Relaxed surfaces of Ti6Al4Bi (P4/nmm)

Miller indices refer to the conventional cell with roughly a = 4.0 Å, c = 23.4 Å. A slab's termination, or an adsorbate's site, needn't be the most stable one. Unless it was free, the lattice is the bulk crystal's, which may come from another functional.

A (001) slab (16 Al, 4 Bi and 24 Ti atoms), relaxed in r2SCAN:
44
Lattice="4.0065 0 0 0 4.0065 0 0 0 59.3713" pbc="T T F"
Bi 3.005 3.005 7.494
Ti 1.002 1.002 7.759
Ti 3.005 1.002 9.833
Ti 1.002 3.005 9.833
Al 1.002 1.002 11.847
Al 3.005 3.005 11.859
Ti 3.005 1.002 13.848
Ti 1.002 3.005 13.848
Al 1.002 1.002 15.873
Al 3.005 3.005 15.873
Ti 3.005 1.002 17.897
Ti 1.002 3.005 17.897
Al 1.002 1.002 19.917
Al 3.005 3.005 19.916
Ti 3.005 1.002 21.937
Ti 1.002 3.005 21.937
Al 1.002 1.002 23.937
Al 3.005 3.005 23.95
Ti 3.005 1.002 25.914
Ti 1.002 3.005 25.914
Bi 1.002 1.002 28.069
Ti 3.005 3.005 28.427
Ti 1.002 1.002 30.943
Bi 3.005 3.005 31.301
Ti 3.005 1.002 33.456
Ti 1.002 3.005 33.456
Al 1.002 1.002 35.421
Al 3.005 3.005 35.433
Ti 3.005 1.002 37.433
Ti 1.002 3.005 37.433
Al 1.002 1.002 39.454
Al 3.005 3.005 39.454
Ti 3.005 1.002 41.474
Ti 1.002 3.005 41.474
Al 1.002 1.002 43.497
Al 3.005 3.005 43.497
Ti 3.005 1.002 45.522
Ti 1.002 3.005 45.522
Al 1.002 1.002 47.511
Al 3.005 3.005 47.524
Ti 3.005 1.002 49.538
Ti 1.002 3.005 49.538
Ti 3.005 3.005 51.611
Bi 1.002 1.002 51.878

A (201) slab (48 Al, 12 Bi and 72 Ti atoms, net moment 0.9 μB), relaxed in r2SCAN with the first 58 atoms held:
132
Lattice="4.0065 0 0 0 47.3611 0 0 0 28.3991" pbc="T T F"
Al 3.005 17.216 11.691
Al 1.002 40.91 11.692
Ti 1.002 19.222 11.861
Ti 3.005 42.902 11.861
Al 3.005 21.24 12.032
Al 1.002 44.92 12.032
Ti 1.002 23.257 12.203
Ti 3.005 46.937 12.203
Al 1.002 1.593 12.375
Al 3.005 25.275 12.375
Ti 3.005 3.612 12.546
Ti 1.002 27.292 12.546
Al 1.002 5.617 12.716
Al 3.005 29.285 12.715
Ti 3.005 7.575 12.883
Ti 1.002 31.256 12.883
Ti 1.002 10.076 13.095
Bi 3.005 33.403 13.065
Bi 1.002 12.941 13.338
Ti 3.005 36.268 13.308
Ti 3.005 15.089 13.52
Ti 1.002 38.769 13.52
Al 1.002 17.06 13.688
Al 3.005 40.727 13.687
Ti 3.005 19.052 13.857
Ti 1.002 42.733 13.857
Al 1.002 21.069 14.028
Al 3.005 44.751 14.028
Ti 3.005 23.087 14.2
Ti 1.002 46.768 14.2
Al 3.005 1.425 14.371
Al 1.002 25.104 14.371
Ti 1.002 3.442 14.542
Ti 3.005 27.123 14.542
Al 3.005 5.435 14.711
Al 1.002 29.129 14.712
Ti 1.002 7.406 14.879
Ti 3.005 31.086 14.879
Bi 3.005 9.553 15.061
Ti 1.002 33.587 15.091
Ti 3.005 12.418 15.304
Bi 1.002 36.452 15.334
Ti 1.002 14.919 15.517
Ti 3.005 38.6 15.517
Al 3.005 16.877 15.683
Al 1.002 40.571 15.684
Ti 1.002 18.883 15.853
Ti 3.005 42.563 15.853
Al 3.005 20.901 16.024
Al 1.002 44.581 16.024
Ti 1.002 22.918 16.196
Ti 3.005 46.599 16.196
Al 1.002 1.254 16.367
Al 3.005 24.936 16.367
Ti 3.005 3.273 16.538
Ti 1.002 26.953 16.538
Al 1.002 5.279 16.708
Al 3.005 28.946 16.707
Bi 1.002 37.26 7.04
Ti 3.005 39.346 7.582
Al 1.002 41.293 7.77
Ti 3.005 43.257 7.954
Al 1.002 45.274 8.087
Ti 3.005 47.284 8.278
Al 1.002 1.921 8.465
Ti 3.005 3.942 8.632
Al 1.002 6.006 8.752
Ti 3.005 7.996 8.927
Bi 1.002 13.253 9.042
Ti 1.002 10.199 9.077
Ti 3.005 36.898 9.133
Ti 1.002 39.053 9.509
Ti 3.005 15.394 9.577
Al 1.002 17.401 9.73
Al 3.005 41.079 9.717
Ti 3.005 19.392 9.938
Ti 1.002 43.121 9.898
Al 3.005 45.101 10.027
Al 1.002 21.408 10.079
Ti 1.002 47.067 10.248
Ti 3.005 23.427 10.278
Al 3.005 1.767 10.373
Al 1.002 25.441 10.427
Ti 1.002 3.825 10.547
Ti 3.005 27.443 10.62
Al 3.005 5.811 10.685
Al 1.002 29.453 10.732
Ti 3.005 31.409 10.845
Ti 1.002 7.791 10.915
Ti 1.002 33.524 11.033
Bi 3.005 9.981 11.064
Ti 3.005 12.892 11.235
Bi 1.002 36.597 11.242
Ti 1.002 15.18 11.449
Ti 3.005 38.866 11.523
Ti 1.002 30.984 16.876
Ti 3.005 7.314 16.95
Bi 3.005 33.247 17.149
Ti 1.002 9.602 17.164
Bi 1.002 12.513 17.336
Ti 3.005 36.295 17.391
Ti 3.005 14.703 17.484
Ti 1.002 38.434 17.516
Al 1.002 16.684 17.714
Al 3.005 40.392 17.659
Ti 1.002 42.411 17.782
Ti 3.005 18.669 17.852
Al 1.002 20.728 18.026
Al 3.005 44.416 17.97
Ti 1.002 46.43 18.122
Ti 3.005 22.789 18.152
Al 3.005 1.087 18.321
Al 1.002 24.755 18.373
Ti 1.002 3.102 18.461
Ti 3.005 26.736 18.505
Al 3.005 5.093 18.67
Al 1.002 28.777 18.683
Ti 1.002 7.099 18.823
Ti 3.005 30.803 18.885
Ti 3.005 12.295 19.323
Ti 1.002 32.966 19.256
Bi 3.005 9.241 19.358
Ti 1.002 14.498 19.472
Al 3.005 16.488 19.647
Ti 1.002 18.552 19.767
Al 3.005 20.573 19.933
Ti 1.002 22.572 20.122
Al 3.005 24.582 20.314
Ti 1.002 26.6 20.446
Al 3.005 28.57 20.631
Ti 1.002 30.524 20.808
Bi 3.005 32.613 21.349

A (221) slab (64 Al, 16 Bi and 96 Ti atoms, net moment 2.8 μB), relaxed in r2SCAN with the first 66 atoms held:
176
Lattice="5.666 0 0 2.833 47.2763 0 0 0 26.1302" pbc="T T F"
Al 5.666 29.337 11.021
Al 2.833 29.351 11.022
Ti 1.417 7.674 11.14
Ti 4.25 7.674 11.14
Bi 5.666 33.463 11.269
Ti 2.833 33.818 11.29
Ti 5.666 36.333 11.441
Bi 2.833 36.688 11.463
Ti 1.417 15.201 11.592
Ti 4.25 15.201 11.592
Al 2.833 40.813 11.71
Al 5.666 40.8 11.71
Ti 1.417 19.171 11.83
Ti 4.25 19.171 11.83
Al 2.833 44.83 11.952
Al 5.666 44.832 11.952
Ti 1.417 23.214 12.073
Ti 4.25 23.214 12.073
Al 2.833 1.597 12.194
Al 5.666 1.596 12.194
Ti 4.25 27.256 12.316
Ti 7.083 27.256 12.316
Al 2.833 5.614 12.435
Al 5.666 5.628 12.436
Ti 4.25 31.227 12.554
Ti 7.083 31.227 12.554
Bi 2.833 9.74 12.683
Ti 5.666 10.094 12.704
Ti 2.833 12.61 12.855
Bi 5.666 12.965 12.877
Ti 4.25 38.754 13.006
Ti 7.083 38.754 13.006
Al 2.833 17.077 13.124
Al 5.666 17.09 13.124
Ti 4.25 42.724 13.244
Ti 7.083 42.724 13.244
Al 2.833 21.109 13.366
Al 5.666 21.107 13.366
Ti 4.25 46.767 13.487
Ti 7.083 46.767 13.487
Al 5.666 25.149 13.608
Al 2.833 25.15 13.608
Ti 1.417 3.533 13.73
Ti 4.25 3.533 13.73
Al 2.833 29.167 13.849
Al 5.666 29.181 13.85
Ti 1.417 7.504 13.968
Ti 4.25 7.504 13.968
Bi 2.833 33.293 14.097
Ti 5.666 33.648 14.118
Ti 2.833 36.163 14.269
Bi 5.666 36.518 14.291
Ti 1.417 15.031 14.42
Ti 4.25 15.031 14.42
Al 2.833 40.63 14.538
Al 5.666 40.644 14.538
Ti 1.417 19.001 14.658
Ti 4.25 19.001 14.658
Al 2.833 44.662 14.78
Al 5.666 44.661 14.779
Ti 1.417 23.044 14.901
Ti 4.25 23.044 14.901
Al 2.833 1.426 15.022
Al 5.666 1.427 15.022
Ti 4.25 27.087 15.144
Ti 7.083 27.087 15.144
Ti 4.111 39.102 7.494
Ti 7.221 39.102 7.494
Ti 4.28 43.024 7.743
Ti 7.052 43.024 7.743
Al 5.666 21.446 7.849
Al 2.833 21.443 7.85
Ti 4.248 47.079 8.004
Ti 7.084 47.079 8.004
Al 2.833 25.491 8.082
Al 5.666 25.488 8.084
Ti 1.414 3.845 8.237
Ti 4.252 3.845 8.237
Bi 2.833 33.54 8.169
Al 2.833 29.45 8.312
Al 5.666 29.509 8.303
Bi 5.666 36.801 8.319
Ti 1.497 7.821 8.476
Ti 4.169 7.821 8.476
Ti 5.666 33.916 8.563
Ti 2.833 36.533 8.67
Ti 1.347 15.393 8.931
Ti 4.319 15.393 8.931
Al 5.666 40.95 8.901
Al 2.833 40.997 8.959
Ti 1.416 19.38 9.061
Ti 4.25 19.38 9.061
Al 2.833 44.967 9.128
Al 5.666 44.98 9.148
Ti 1.417 23.413 9.258
Ti 4.249 23.413 9.258
Al 2.833 1.749 9.4
Al 5.666 1.749 9.4
Ti 4.25 27.402 9.497
Ti 7.082 27.402 9.497
Al 5.666 5.775 9.623
Bi 5.666 10.023 9.567
Al 2.833 5.752 9.668
Ti 4.219 31.409 9.695
Ti 7.113 31.409 9.695
Bi 2.833 13.066 9.756
Ti 2.833 10.12 9.896
Ti 5.666 12.925 10.067
Ti 4.265 38.86 10.171
Ti 7.067 38.86 10.171
Al 2.833 17.279 10.305
Al 5.666 17.295 10.341
Ti 4.255 42.894 10.438
Ti 7.077 42.894 10.438
Al 2.833 21.281 10.554
Al 5.666 21.281 10.553
Ti 4.248 46.921 10.672
Ti 7.084 46.921 10.672
Al 2.833 25.321 10.793
Al 5.666 25.32 10.794
Ti 1.413 3.69 10.918
Ti 4.253 3.69 10.918
Al 2.833 5.447 15.281
Al 5.666 5.444 15.288
Ti 4.264 31.117 15.391
Ti 7.068 31.117 15.391
Bi 5.666 9.555 15.483
Ti 2.833 9.895 15.744
Bi 2.833 12.784 15.666
Ti 5.666 12.42 15.835
Ti 4.213 38.572 15.865
Ti 7.119 38.572 15.865
Al 2.833 16.91 15.957
Al 5.666 16.91 15.952
Ti 4.249 42.591 16.077
Ti 7.083 42.591 16.077
Al 2.833 20.944 16.166
Al 5.666 20.945 16.171
Ti 4.25 46.592 16.31
Ti 7.082 46.592 16.31
Al 2.833 24.983 16.442
Al 5.666 24.978 16.441
Ti 1.418 3.313 16.562
Ti 4.248 3.313 16.562
Al 2.833 28.994 16.608
Al 5.666 29.035 16.657
Ti 1.454 7.345 16.851
Ti 4.212 7.345 16.851
Ti 2.833 33.447 16.893
Ti 5.666 36.061 17
Bi 5.666 33.176 17.241
Ti 1.37 14.793 17.28
Ti 4.296 14.793 17.28
Al 2.833 40.529 17.251
Al 5.666 40.469 17.258
Ti 1.425 18.866 17.422
Ti 4.241 18.866 17.422
Bi 2.833 36.439 17.389
Al 2.833 44.511 17.495
Al 5.666 44.513 17.493
Ti 1.422 22.859 17.577
Ti 4.244 22.859 17.577
Al 2.833 1.231 17.742
Al 5.666 1.234 17.741
Ti 4.26 26.952 17.827
Ti 7.072 26.952 17.827
Al 2.833 5.216 17.977
Al 5.666 5.28 17.991
Ti 4.118 30.872 18.071
Ti 7.214 30.872 18.071
Ti 5.666 9.871 18.217
Ti 2.833 12.06 18.33
Al 2.833 16.77 18.638
Al 5.666 16.827 18.64
Bi 2.833 9.183 18.699
Bi 5.666 12.713 18.867

A (101) slab (48 Al, 12 Bi and 72 Ti atoms), relaxed in r2SCAN with the first 56 atoms held:
132
Lattice="4.0065 0 0 0 47.8668 0 0 0 27.984" pbc="T T F"
Ti 1.002 3.49 11.707
Ti 3.005 15.181 11.661
Ti 1.002 27.423 11.707
Ti 3.005 39.114 11.661
Al 3.005 5.461 12.042
Al 1.002 17.131 11.992
Al 3.005 29.394 12.042
Al 1.002 41.064 11.992
Ti 3.005 19.102 12.327
Ti 3.005 43.036 12.327
Ti 1.002 7.411 12.373
Ti 1.002 31.345 12.373
Bi 3.005 9.536 12.734
Al 1.002 21.098 12.665
Bi 3.005 33.469 12.734
Al 1.002 45.032 12.665
Ti 3.005 23.095 13.005
Ti 3.005 47.028 13.005
Ti 3.005 12.371 13.215
Ti 3.005 36.304 13.215
Al 1.002 1.157 13.343
Al 1.002 25.09 13.343
Ti 1.002 14.845 13.636
Ti 1.002 38.779 13.636
Ti 3.005 3.154 13.682
Ti 3.005 27.088 13.682
Al 1.002 5.139 14.019
Al 3.005 16.782 13.965
Al 1.002 29.072 14.019
Al 3.005 40.716 13.965
Ti 3.005 7.076 14.348
Ti 1.002 18.767 14.302
Ti 3.005 31.009 14.348
Ti 1.002 42.7 14.302
Al 3.005 20.764 14.641
Al 3.005 44.698 14.641
Ti 1.002 9.551 14.769
Ti 1.002 33.484 14.769
Ti 1.002 22.76 14.979
Ti 1.002 46.693 14.979
Bi 1.002 12.386 15.25
Bi 1.002 36.319 15.25
Al 3.005 0.823 15.318
Al 3.005 24.756 15.318
Ti 3.005 14.51 15.611
Ti 3.005 38.443 15.611
Ti 1.002 2.819 15.657
Ti 1.002 26.752 15.657
Al 1.002 16.46 15.942
Al 1.002 40.394 15.942
Al 3.005 4.79 15.992
Al 3.005 28.724 15.992
Ti 1.002 6.741 16.323
Ti 3.005 18.432 16.276
Ti 1.002 30.674 16.323
Ti 3.005 42.365 16.276
Bi 1.002 13.868 7.063
Bi 1.002 37.801 7.063
Ti 3.005 15.918 7.763
Ti 3.005 39.851 7.763
Al 1.002 17.85 8.097
Al 1.002 41.783 8.097
Ti 3.005 19.789 8.459
Ti 3.005 43.723 8.459
Al 1.002 21.777 8.749
Al 1.002 45.711 8.749
Ti 3.005 13.357 9.124
Ti 3.005 23.758 9.134
Ti 3.005 37.291 9.124
Ti 3.005 47.692 9.134
Al 1.002 1.811 9.453
Al 1.002 25.745 9.453
Ti 1.002 15.482 9.655
Ti 1.002 39.416 9.655
Ti 3.005 3.794 9.801
Ti 3.005 27.727 9.801
Al 3.005 17.48 10.025
Al 3.005 41.413 10.025
Al 1.002 5.803 10.094
Al 1.002 29.737 10.094
Ti 3.005 7.748 10.402
Ti 1.002 19.489 10.377
Ti 3.005 31.682 10.402
Ti 1.002 43.422 10.377
Ti 1.002 9.9 10.704
Al 3.005 21.442 10.695
Ti 1.002 33.833 10.704
Al 3.005 45.375 10.695
Ti 1.002 23.404 11.034
Ti 1.002 47.338 11.034
Bi 1.002 12.922 11.202
Bi 1.002 36.856 11.202
Al 3.005 1.487 11.369
Al 3.005 25.42 11.369
Al 1.002 20.435 16.615
Al 1.002 44.368 16.615
Bi 3.005 8.999 16.782
Bi 3.005 32.933 16.782
Ti 3.005 22.45 16.95
Ti 3.005 46.384 16.95
Al 1.002 0.479 17.289
Ti 3.005 12.021 17.28
Al 1.002 24.413 17.289
Ti 3.005 35.955 17.28
Ti 3.005 2.433 17.607
Ti 1.002 14.173 17.582
Ti 3.005 26.366 17.607
Ti 1.002 38.107 17.582
Al 3.005 16.118 17.89
Al 3.005 40.051 17.89
Al 1.002 4.442 17.958
Al 1.002 28.375 17.958
Ti 1.002 18.128 18.183
Ti 1.002 42.061 18.183
Ti 3.005 6.439 18.329
Ti 3.005 30.372 18.329
Al 3.005 20.11 18.531
Al 3.005 44.044 18.531
Ti 1.002 8.564 18.86
Ti 1.002 22.096 18.85
Ti 1.002 32.497 18.86
Ti 1.002 46.03 18.85
Al 3.005 0.144 19.235
Al 3.005 24.078 19.235
Ti 1.002 2.132 19.525
Ti 1.002 26.066 19.525
Al 3.005 4.072 19.887
Al 3.005 28.005 19.887
Ti 1.002 6.003 20.221
Ti 1.002 29.937 20.221
Bi 3.005 8.053 20.921
Bi 3.005 31.987 20.921

A (113) slab (64 Al, 16 Bi and 96 Ti atoms), relaxed in r2SCAN with the first 68 atoms held:
176
Lattice="5.666 0 0 0 50.1593 0 0 0 25.2625" pbc="T T F"
Ti 1.417 7.553 10.618
Ti 4.25 7.553 10.618
Ti 1.417 32.632 10.618
Ti 4.25 32.632 10.618
Ti 0 12.765 10.99
Ti 2.833 37.845 10.99
Bi 2.833 13.1 11.11
Bi 0 38.179 11.11
Al 0 21.734 11.209
Al 2.833 21.735 11.21
Al 0 46.815 11.21
Al 2.833 46.814 11.209
Al 0 5.224 11.285
Al 2.833 5.211 11.28
Al 0 30.291 11.28
Al 2.833 30.304 11.285
Ti 1.417 2.85 11.935
Ti 4.25 2.85 11.935
Ti 1.417 19.349 11.856
Ti 4.25 19.349 11.856
Ti 1.417 27.93 11.935
Ti 4.25 27.93 11.935
Ti 1.417 44.429 11.856
Ti 4.25 44.429 11.856
Al 0 16.975 12.506
Al 2.833 16.988 12.511
Al 0 42.068 12.511
Al 2.833 42.055 12.506
Al 0 0.465 12.582
Al 2.833 0.464 12.581
Al 0 25.544 12.581
Al 2.833 25.545 12.582
Bi 2.833 9.1 12.681
Bi 0 34.18 12.681
Ti 0 9.434 12.801
Ti 2.833 34.514 12.801
Ti 1.417 14.647 13.173
Ti 4.25 14.647 13.173
Ti 1.417 23.16 13.228
Ti 4.25 23.16 13.228
Ti 1.417 39.726 13.173
Ti 4.25 39.726 13.173
Ti 1.417 48.239 13.228
Ti 4.25 48.239 13.228
Ti 1.417 6.593 13.283
Ti 4.25 6.593 13.283
Ti 1.417 31.672 13.283
Ti 4.25 31.672 13.283
Ti 2.833 11.805 13.655
Ti 0 36.885 13.655
Bi 0 12.139 13.776
Bi 2.833 37.219 13.776
Al 0 4.251 13.945
Al 0 20.775 13.875
Al 2.833 20.774 13.875
Al 2.833 29.331 13.945
Al 0 45.854 13.875
Al 2.833 45.855 13.875
Al 2.833 4.264 13.95
Al 0 29.344 13.95
Ti 1.417 18.389 14.521
Ti 4.25 18.389 14.521
Ti 1.417 43.469 14.521
Ti 4.25 43.469 14.521
Ti 1.417 1.89 14.601
Ti 4.25 1.89 14.601
Ti 1.417 26.97 14.601
Ti 4.25 26.97 14.601
Bi 2.833 10.938 6.967
Bi 0 36.017 6.967
Ti 0 11.285 7.623
Ti 2.833 36.365 7.623
Ti 1.572 16.528 7.973
Ti 4.094 16.528 7.973
Ti 1.261 41.608 7.973
Ti 4.405 41.608 7.973
Ti 1.459 8.547 8.11
Ti 4.207 8.547 8.11
Bi 0 14.105 8.108
Ti 1.415 24.972 8.115
Ti 4.251 24.972 8.115
Ti 1.374 33.627 8.11
Ti 4.292 33.627 8.11
Bi 2.833 39.184 8.108
Ti 1.418 50.052 8.115
Ti 4.248 50.052 8.115
Ti 2.833 13.681 8.364
Ti 0 38.76 8.364
Al 0 22.566 8.507
Al 2.833 22.564 8.514
Al 0 47.644 8.514
Al 2.833 47.646 8.507
Al 0 6.089 8.569
Al 2.833 6.093 8.556
Al 0 31.173 8.556
Al 2.833 31.169 8.569
Ti 1.423 3.786 9.33
Ti 4.243 3.786 9.33
Ti 1.409 20.258 9.272
Ti 4.257 20.258 9.272
Ti 1.41 28.865 9.33
Ti 4.256 28.865 9.33
Ti 1.424 45.338 9.272
Ti 4.242 45.338 9.272
Al 0 17.896 9.839
Al 2.833 42.975 9.839
Al 0 1.415 9.939
Al 2.833 1.413 9.94
Al 2.833 17.923 9.908
Al 0 26.493 9.94
Al 2.833 26.495 9.939
Al 0 43.003 9.908
Ti 2.833 10.401 9.965
Ti 0 35.481 9.965
Bi 0 10.073 10.101
Bi 2.833 35.152 10.101
Ti 1.402 15.534 10.474
Ti 4.264 15.534 10.474
Ti 1.431 40.614 10.474
Ti 4.235 40.614 10.474
Ti 1.416 24.105 10.575
Ti 4.25 24.105 10.575
Ti 1.417 49.185 10.575
Ti 4.249 49.185 10.575
Al 0 16.006 15.157
Al 2.833 16.006 15.152
Al 0 24.594 15.21
Al 2.833 24.594 15.211
Al 0 41.086 15.152
Al 2.833 41.086 15.157
Al 0 49.673 15.211
Al 2.833 49.674 15.21
Ti 2.833 8.496 15.411
Ti 0 33.576 15.411
Bi 0 8.151 15.625
Bi 2.833 33.231 15.625
Ti 1.446 13.643 15.842
Ti 4.22 13.643 15.842
Ti 1.387 38.722 15.842
Ti 4.279 38.722 15.842
Ti 1.497 5.683 15.863
Ti 4.169 5.683 15.863
Ti 1.416 22.239 15.883
Ti 4.25 22.239 15.883
Ti 1.336 30.762 15.863
Ti 4.33 30.762 15.863
Ti 1.417 47.319 15.883
Ti 4.249 47.319 15.883
Ti 0 10.969 16.252
Ti 2.833 36.049 16.252
Al 0 19.908 16.572
Al 2.833 19.909 16.569
Al 0 44.988 16.569
Al 2.833 44.988 16.572
Al 0 3.421 16.663
Al 2.833 3.392 16.683
Bi 2.833 11.184 16.746
Al 0 28.471 16.683
Al 2.833 28.501 16.663
Bi 0 36.264 16.746
Ti 1.415 0.961 17.146
Ti 4.251 0.961 17.146
Ti 1.413 17.481 17.063
Ti 4.253 17.481 17.063
Ti 1.418 26.041 17.146
Ti 4.248 26.041 17.146
Ti 1.42 42.561 17.063
Ti 4.246 42.561 17.063
Al 0 15.112 17.721
Al 2.833 15.174 17.731
Al 2.833 40.192 17.721
Al 0 40.254 17.731
Al 0 23.723 17.771
Al 2.833 23.72 17.771
Al 0 48.8 17.771
Al 2.833 48.802 17.771

A (113) slab (64 Al, 16 Bi and 96 Ti atoms, net moment 4.9 μB), relaxed in r2SCAN with the first 64 atoms held:
176
Lattice="5.666 0 0 0 50.1593 0 0 0 25.3619" pbc="T T F"
Ti 1.417 5.633 10.717
Ti 4.25 5.633 10.717
Ti 1.417 30.712 10.717
Ti 4.25 30.712 10.717
Ti 0 10.845 11.089
Ti 2.833 35.925 11.089
Bi 2.833 11.179 11.21
Bi 0 36.259 11.21
Al 0 19.814 11.309
Al 2.833 19.815 11.309
Al 0 44.895 11.309
Al 2.833 44.894 11.309
Al 0 3.304 11.384
Al 2.833 3.291 11.38
Al 0 28.371 11.38
Al 2.833 28.384 11.384
Ti 1.417 0.93 12.035
Ti 4.25 0.93 12.035
Ti 1.417 17.429 11.955
Ti 4.25 17.429 11.955
Ti 1.417 26.01 12.035
Ti 4.25 26.01 12.035
Ti 1.417 42.509 11.955
Ti 4.25 42.509 11.955
Al 0 15.055 12.606
Al 2.833 15.068 12.61
Al 0 40.148 12.61
Al 2.833 40.135 12.606
Al 0 23.624 12.681
Al 2.833 23.625 12.681
Al 0 48.704 12.681
Al 2.833 48.703 12.681
Bi 2.833 7.18 12.78
Bi 0 32.26 12.78
Ti 0 7.514 12.901
Ti 2.833 32.594 12.901
Ti 1.417 12.727 13.273
Ti 4.25 12.727 13.273
Ti 1.417 21.239 13.328
Ti 4.25 21.239 13.328
Ti 1.417 37.806 13.273
Ti 4.25 37.806 13.273
Ti 1.417 46.319 13.328
Ti 4.25 46.319 13.328
Ti 1.417 4.673 13.383
Ti 4.25 4.673 13.383
Ti 1.417 29.752 13.383
Ti 4.25 29.752 13.383
Ti 2.833 9.885 13.755
Ti 0 34.965 13.755
Bi 0 10.219 13.875
Bi 2.833 35.299 13.875
Al 0 2.331 14.045
Al 2.833 2.344 14.049
Al 0 18.855 13.974
Al 2.833 18.854 13.974
Al 0 27.424 14.049
Al 2.833 27.411 14.045
Al 0 43.934 13.974
Al 2.833 43.935 13.974
Ti 1.417 16.469 14.621
Ti 4.25 16.469 14.621
Ti 1.417 41.549 14.621
Ti 4.25 41.549 14.621
Bi 2.833 9.021 7.061
Bi 0 34.099 7.068
Al 0 0.338 7.495
Al 2.833 0.339 7.494
Ti 0 9.358 7.72
Ti 2.833 34.448 7.724
Ti 1.571 14.606 8.073
Ti 4.095 14.606 8.073
Ti 1.263 39.701 8.071
Ti 4.403 39.701 8.071
Ti 1.416 48.169 8.121
Ti 4.25 48.169 8.121
Ti 1.464 6.633 8.206
Ti 4.202 6.633 8.206
Bi 0 12.181 8.205
Ti 1.415 23.052 8.215
Ti 4.251 23.052 8.215
Ti 1.374 31.707 8.208
Ti 4.292 31.707 8.208
Bi 2.833 37.27 8.21
Ti 2.833 11.762 8.464
Ti 0 36.843 8.463
Al 0 20.646 8.607
Al 2.833 20.644 8.613
Al 0 45.706 8.631
Al 2.833 45.712 8.626
Al 0 4.193 8.675
Al 2.833 4.192 8.669
Al 2.833 29.249 8.669
Al 0 29.253 8.655
Ti 1.415 1.86 9.361
Ti 4.251 1.86 9.361
Ti 1.409 18.337 9.372
Ti 4.257 18.337 9.372
Ti 1.41 26.945 9.429
Ti 4.256 26.945 9.429
Ti 1.427 43.405 9.361
Ti 4.239 43.405 9.361
Al 0 15.975 9.938
Al 2.833 41.054 9.943
Al 2.833 16.002 10.007
Al 0 24.573 10.041
Al 2.833 24.574 10.039
Al 0 41.085 10.009
Al 0 49.63 10.045
Al 2.833 49.631 10.048
Ti 2.833 8.486 10.059
Ti 0 33.561 10.064
Bi 0 8.158 10.2
Bi 2.833 33.232 10.2
Ti 1.402 13.613 10.573
Ti 4.264 13.613 10.573
Ti 1.43 38.7 10.573
Ti 4.236 38.7 10.573
Ti 1.416 22.184 10.675
Ti 4.25 22.184 10.675
Ti 1.416 47.244 10.659
Ti 4.25 47.244 10.659
Ti 1.418 25.071 14.708
Ti 4.248 25.071 14.708
Ti 1.415 50.142 14.69
Ti 4.251 50.142 14.69
Al 0 39.172 15.249
Al 0 14.086 15.257
Al 2.833 14.086 15.252
Al 0 22.683 15.308
Al 2.833 22.682 15.309
Al 2.833 39.171 15.254
Al 0 47.769 15.312
Al 2.833 47.769 15.308
Ti 2.833 6.58 15.511
Ti 0 31.657 15.511
Bi 0 6.244 15.719
Bi 2.833 31.315 15.725
Ti 1.445 11.723 15.942
Ti 4.221 11.723 15.942
Ti 1.389 36.807 15.944
Ti 4.277 36.807 15.944
Ti 1.418 45.417 15.922
Ti 4.248 45.417 15.922
Ti 1.498 3.776 15.962
Ti 4.168 3.776 15.962
Ti 1.416 20.324 15.982
Ti 4.25 20.324 15.982
Ti 1.335 28.846 15.961
Ti 4.331 28.846 15.961
Ti 0 9.064 16.359
Ti 2.833 34.14 16.355
Al 0 43.102 16.644
Al 2.833 43.102 16.646
Al 0 1.507 16.734
Al 0 17.99 16.671
Al 2.833 17.99 16.667
Al 2.833 1.478 16.758
Al 0 26.56 16.79
Al 2.833 26.591 16.77
Bi 0 34.347 16.849
Bi 2.833 9.265 16.853
Ti 1.418 49.252 17.148
Ti 4.248 49.252 17.148
Ti 1.412 15.562 17.162
Ti 4.254 15.562 17.162
Ti 1.418 24.129 17.247
Ti 4.248 24.129 17.247
Ti 1.424 40.647 17.161
Ti 4.242 40.647 17.161
Al 0 13.194 17.82
Al 2.833 13.258 17.83
Al 2.833 38.289 17.818
Al 0 38.359 17.829
Al 0 21.81 17.869
Al 2.833 21.807 17.869
